Relaxed surfaces of YTlNi2O7 (Imma)

Miller indices refer to the conventional cell with roughly a = 6.9 Å, b = 7.0 Å, c = 9.8 Å. A slab's termination, or an adsorbate's site, needn't be the most stable one. Unless it was free, the lattice is the bulk crystal's, which may come from another functional.

A (101) slab (8 Ni, 28 O, 4 Tl and 4 Y atoms), relaxed in r2SCAN+U with the first 14 atoms held:
44
Lattice="6.9283 0 0 -3.3916 6.0414 0 0 0 26.5646" pbc="T T F"
O 1.801 5.029 11.626
O 0.32 1.841 11.861
O 3.143 1.811 11.882
O -1.664 5.435 11.882
O 5.209 1.411 13.282
O -0.304 3.829 13.282
O 3.851 3.83 13.301
Ni 0.018 2.017 13.723
Ni 3.482 2.017 13.723
Ni -1.678 5.038 13.723
Tl 1.787 5.038 13.723
O 3.114 0.205 14.144
O 0.34 0.206 14.163
O 1.755 2.623 14.163
O 2.994 1.746 7.636
O 0.383 1.801 7.65
Tl 5.131 2.886 7.824
Ni 1.732 3.013 8.102
O 3.261 4.317 8.087
Ni -0.005 0.123 8.19
Ni 3.43 0.104 8.237
O 0.267 4.302 8.311
O 5.173 0.604 8.388
O 0.35 0.168 9.955
O 3.132 0.167 10.01
O 1.754 2.682 9.961
O 5.18 3.028 10.048
Ni 1.733 1.032 10.944
Y 5.207 1.045 10.948
Y 0.011 4.016 10.872
Tl 3.542 3.999 10.973
O 3.803 2.231 15.48
O -0.248 2.211 15.572
O -1.631 4.658 15.556
O 1.667 5.006 15.882
Y 1.921 2.923 16.495
Ni 5.18 2.982 16.456
Tl 3.478 0.173 16.571
Y -3.34 6.016 16.568
O 5.233 1.352 17.396
O 3.756 3.858 17.355
O 1.764 0.97 17.451
O -0.41 3.657 17.631
O -0.636 3.52 18.865

A (100) slab (12 Ni, 42 O, 6 Tl and 6 Y atoms), relaxed in r2SCAN+U:
66
Lattice="7.0005 0 0 0 9.7723 0 0 0 25.6383" pbc="T T F"
Tl 5.25 2.759 7.097
O 0.28 3.77 8.006
O 3.22 3.77 8.006
O 4.6 5.903 8.055
O 5.9 5.903 8.055
Ni 1.75 2.984 8.231
O 5.25 1.247 9.057
O 1.75 8.599 9.168
O 1.75 1.677 9.345
O 1.75 5.599 9.32
Ni 3.583 4.878 9.437
Ni 6.918 4.878 9.437
O 5.25 8.233 9.471
O 5.25 4.076 9.559
Y 3.563 9.647 9.584
Y 6.938 9.647 9.584
O 0.383 3.663 10.799
O 3.118 3.663 10.799
O 3.868 6.114 10.774
O 6.633 6.114 10.774
Tl 1.75 7.232 10.88
Tl 5.25 2.36 11.012
Ni 1.75 2.43 11.125
Ni 5.25 7.348 11.13
O 0.348 1.195 11.427
O 3.152 1.195 11.427
O 3.818 8.511 11.491
O 6.683 8.511 11.491
O 5.25 0.686 12.819
O 1.75 3.208 12.819
O 5.25 3.558 12.819
Y 3.515 4.91 12.819
Y 6.986 4.91 12.819
O 1.75 6.203 12.819
O 5.25 6.498 12.819
O 1.75 9.044 12.819
Ni 0.02 9.755 12.819
Ni 3.481 9.755 12.819
O 3.818 8.511 14.147
O 6.683 8.511 14.147
O 0.348 1.195 14.212
O 3.152 1.195 14.212
Ni 1.75 2.43 14.514
Ni 5.25 7.348 14.508
Tl 5.25 2.36 14.626
O 0.383 3.663 14.839
O 3.118 3.663 14.839
Tl 1.75 7.232 14.758
O 3.868 6.114 14.865
O 6.633 6.114 14.865
O 5.25 4.076 16.08
Y 3.563 9.647 16.054
Y 6.938 9.647 16.054
Ni 3.583 4.878 16.201
Ni 6.918 4.878 16.201
O 5.25 8.233 16.167
O 1.75 1.677 16.293
O 1.75 5.599 16.319
O 1.75 8.599 16.47
O 5.25 1.247 16.581
Ni 1.75 2.984 17.407
O 0.28 3.77 17.632
O 3.22 3.77 17.632
O 4.6 5.903 17.583
O 5.9 5.903 17.583
Tl 5.25 2.759 18.541

A (101) slab (8 Ni, 28 O, 4 Tl and 4 Y atoms), relaxed in r2SCAN+U with the first 18 atoms held:
44
Lattice="6.9283 0 0 -3.3916 6.0414 0 0 0 25.1646" pbc="T T F"
O 5.209 1.411 11.002
O -0.304 3.829 11.002
O 3.851 3.83 11.021
Ni 0.018 2.017 11.442
Ni 3.482 2.017 11.442
Ni -1.678 5.038 11.442
Tl 1.787 5.038 11.442
O 0.34 0.206 11.882
O 3.114 0.205 11.863
O 1.755 2.623 11.882
O -0.284 2.194 13.304
O 3.821 2.224 13.282
O -1.692 4.641 13.282
O 1.772 5.047 13.539
Y 0 0 14.258
Tl 3.464 0 14.258
Ni -1.696 3.021 14.258
Y 1.768 3.021 14.258
O 5.186 3.048 7.708
O 0.304 0.239 7.777
O 3.184 0.164 7.841
O 1.708 2.639 7.777
Tl 3.521 4.023 8.472
Y 5.162 1.072 8.596
Y -0.032 4.036 8.596
Ni 1.731 1.015 8.734
O 1.839 5.007 9.313
O 0.296 1.855 9.632
O 3.153 1.827 9.656
O -1.673 5.418 9.656
O 1.781 0.986 15.058
O 5.221 1.372 15.21
O -0.264 3.838 15.21
O 3.8 3.859 15.175
O 1.786 3.385 16.777
O 3.228 5.848 16.777
O 0.41 5.844 16.907
Ni 5.228 1.072 17.012
Ni 0.001 3.979 17.012
Ni 3.58 3.988 16.991
Tl 1.79 0.98 17.262
O -0.322 2.216 17.475
O 3.897 2.244 17.491
O -1.673 4.566 17.491

A (011) slab (8 Ni, 28 O, 4 Tl and 4 Y atoms), relaxed in r2SCAN+U with the first 19 atoms held:
44
Lattice="6.8922 0 0 3.4461 6.0105 0 0 0 25.2919" pbc="T T F"
O 6.892 2.365 11.034
O 5.497 4.82 11.069
O 8.287 4.82 11.069
Y 0 0 11.492
Ni 3.446 0 11.492
Ni 1.723 3.005 11.492
Ni 5.169 3.005 11.492
O 2.051 1.191 11.916
O 4.841 1.191 11.916
O 3.446 3.645 11.951
O 5.497 3.188 13.347
O 8.287 3.188 13.347
O 6.892 5.586 13.341
O 3.446 6.006 13.642
Tl 1.723 0.967 14.338
Tl 5.169 0.967 14.338
Y 3.446 3.972 14.338
Ni 6.892 3.972 14.338
O 3.446 1.938 15.034
O 6.892 4.118 7.668
O 2.022 1.27 7.818
O 4.87 1.27 7.818
O 3.446 3.638 7.777
Tl 5.189 5.069 8.483
Tl 8.595 5.069 8.483
Y 6.892 2.151 8.653
Ni 3.446 2.033 8.778
O 6.892 0.023 9.293
O 3.446 0.397 9.7
O 2.032 2.839 9.7
O 4.86 2.839 9.7
O 6.892 2.336 15.29
O 5.479 4.777 15.276
O 8.305 4.777 15.276
O 3.446 4.267 16.803
O 1.422 0.759 16.91
O 5.471 0.759 16.91
Ni 6.892 2.007 17.087
Ni 5.228 4.901 17.071
Ni 8.556 4.901 17.071
Y 3.446 1.913 17.265
O 5.513 3.144 17.545
O 8.272 3.144 17.545
O 6.892 5.525 17.553

A (101) slab (24 Ni, 84 O, 12 Tl and 12 Y atoms), relaxed in r2SCAN+U with the first 42 atoms held:
132
Lattice="11.9583 0 0 -5.9791 10.5008 0 0 0 26.5646" pbc="T T F"
O 0.986 1.75 11.626
O 6.966 5.25 11.626
O 0.986 8.751 11.626
O 4.181 0.349 11.882
O 6.633 1.75 11.861
O 4.181 3.151 11.882
O -1.798 3.85 11.882
O 0.654 5.25 11.861
O -1.798 6.651 11.882
O 4.181 7.35 11.882
O 6.633 8.751 11.861
O 4.181 10.151 11.882
O 8.175 0.349 13.282
O 10.57 1.75 13.301
O 8.175 3.151 13.282
O 2.196 3.85 13.282
O 4.59 5.25 13.301
O 2.196 6.651 13.282
O -3.783 7.35 13.282
O -1.389 8.751 13.301
O -3.783 10.151 13.282
Ni 3.993 0 13.723
Ni 9.972 0 13.723
Tl 1.003 1.75 13.723
Ni 6.983 1.75 13.723
Ni -1.986 3.5 13.723
Ni 3.993 3.5 13.723
Ni 1.003 5.25 13.723
Tl 6.983 5.25 13.723
Ni -1.986 7.001 13.723
Ni 3.993 7.001 13.723
Ni -4.976 8.751 13.723
Tl 1.003 8.751 13.723
O 3.395 1.75 14.144
O -2.584 5.25 14.144
O 3.395 8.751 14.144
O 5.79 0.349 14.163
O 5.79 3.151 14.163
O -0.189 3.85 14.163
O -0.189 6.651 14.163
O 5.79 7.35 14.163
O 5.79 10.151 14.163
O -4.827 8.965 7.145
O 6.675 1.627 7.391
O 4.279 0.478 7.6
O 4.208 3.129 7.677
O -1.85 3.971 7.665
Tl 2.775 5.052 7.721
O 0.449 5.261 7.653
Tl 8.982 1.926 7.815
O 4.881 8.824 7.789
Tl -2.747 9.015 7.811
Ni 6.037 0.04 8.076
O -0.731 1.62 8.066
Ni -0.139 3.508 8.138
O 2.098 7.311 8.065
O -0.521 8.684 8.143
Ni -5.77 10.308 8.07
Ni 3.046 1.79 8.185
Ni 5.963 3.102 8.172
Ni 0.227 6.953 8.188
Ni 6.33 7.746 8.237
Ni 8.906 5.19 8.261
Ni 3.167 8.876 8.282
O 1.721 3.11 8.404
O 7.955 6.791 8.434
O 1.842 10.134 8.402
O 7.651 3.725 8.453
O 1.862 0.43 8.556
O 5.815 0.339 9.946
O -0.149 6.694 9.938
O 5.778 7.265 9.92
O 9.017 1.749 10.049
O 3.347 1.791 10.018
O 5.748 3.2 9.966
O -0.222 3.793 9.964
O -2.636 5.265 10.021
O 3.056 5.261 9.984
O -2.905 8.778 10.031
O 3.34 8.75 10.03
O 5.825 10.153 9.952
Y -3.952 7.027 10.848
Y 7.963 0.048 10.901
Tl 10.93 1.696 10.946
Ni 4.993 1.756 10.944
Y 1.998 3.527 10.865
Y 8.002 3.478 10.916
Ni -0.987 5.246 10.939
Ni 5.014 8.737 10.94
Y -3.961 10.48 10.907
Tl 4.924 5.267 11.015
Y 2.036 6.946 10.972
Tl -1.026 8.759 10.971
O 9.802 3.153 15.481
O 3.823 6.655 15.48
O -2.156 10.154 15.48
O 9.739 0.304 15.555
O 7.309 1.718 15.573
O 3.762 3.807 15.555
O 1.33 5.218 15.573
O -2.218 7.306 15.555
O -4.648 8.717 15.573
O 1.092 1.839 15.885
O 7.068 5.338 15.883
O 1.092 8.838 15.883
Y 5.797 0.007 16.492
Ni 8.994 1.81 16.457
Y -0.182 3.507 16.493
Ni 3.015 5.311 16.456
Y 5.798 7.007 16.493
Ni -2.964 8.81 16.456
Tl 3.065 1.593 16.57
Y 5.924 3.495 16.568
Tl 9.045 5.095 16.566
Y -0.057 6.995 16.568
Tl 3.065 8.596 16.572
Y 5.923 10.496 16.565
O 4.947 1.772 17.45
O 10.666 1.772 17.354
O 8.127 3.191 17.397
O 4.686 5.273 17.355
O 2.147 6.69 17.398
O -1.292 8.773 17.355
O -3.833 10.19 17.397
O -1.033 5.272 17.45
O 4.947 8.773 17.45
O 8.18 0.553 17.633
O 2.202 4.053 17.633
O -3.777 7.553 17.633
O 8.31 0.791 18.866
O 2.337 4.288 18.866
O -3.646 7.79 18.865

A (001) slab (12 Ni, 42 O, 6 Tl and 6 Y atoms), relaxed in r2SCAN+U with the first 28 atoms held:
66
Lattice="6.8922 0 0 0 7.0005 0 0 0 29.5513" pbc="T T F"
O 3.446 1.75 12.129
O 3.446 5.25 12.536
O 1.395 0.349 12.57
O 5.497 0.349 12.57
O 1.395 3.151 12.57
O 5.497 3.151 12.57
O 0 5.25 13.054
Ni 0 0 13.785
Y 3.446 0 13.785
Ni 0 3.5 13.785
Y 3.446 3.5 13.785
O 0 1.75 14.516
O 3.446 1.75 15.033
O 1.395 3.85 14.999
O 5.497 3.85 14.999
O 1.395 6.651 14.999
O 5.497 6.651 14.999
O 3.446 5.25 15.441
Tl 1.723 1.75 16.228
Tl 5.169 1.75 16.228
Ni 1.723 5.25 16.228
Ni 5.169 5.25 16.228
O 0 5.25 17.015
O 0 1.75 17.422
O 2.051 3.85 17.456
O 4.841 3.85 17.456
O 2.051 6.651 17.456
O 4.841 6.651 17.456
O 0 1.75 7.558
O 2.027 4.564 7.917
O 4.866 4.564 7.917
O 2.027 5.937 7.917
O 4.866 5.937 7.917
O 3.446 1.75 8.279
Y 0 0.14 8.778
Y 0 3.36 8.778
Ni 3.446 3.558 9.045
Ni 3.446 6.943 9.045
O 3.446 5.25 9.876
O 0 5.25 10.025
O 2.016 0.38 10.096
O 4.877 0.38 10.096
O 2.016 3.121 10.096
O 4.877 3.121 10.096
O 0 1.75 10.539
Ni 1.719 1.75 11.34
Ni 5.173 1.75 11.34
Tl 1.662 5.25 11.349
Tl 5.23 5.25 11.349
O 3.446 1.75 17.947
Ni 3.446 3.56 18.629
Ni 3.446 6.94 18.629
Y 0 3.574 18.737
Y 0 6.927 18.737
O 3.446 5.25 19.376
O 2.056 0.234 19.857
O 4.837 0.234 19.857
O 2.056 3.266 19.857
O 4.837 3.266 19.857
O 0 5.25 20.098
O 0 1.75 20.325
Ni 1.891 1.75 20.735
Ni 5.001 1.75 20.735
O 3.446 1.75 21.513
Tl 1.844 5.25 21.563
Tl 5.048 5.25 21.563
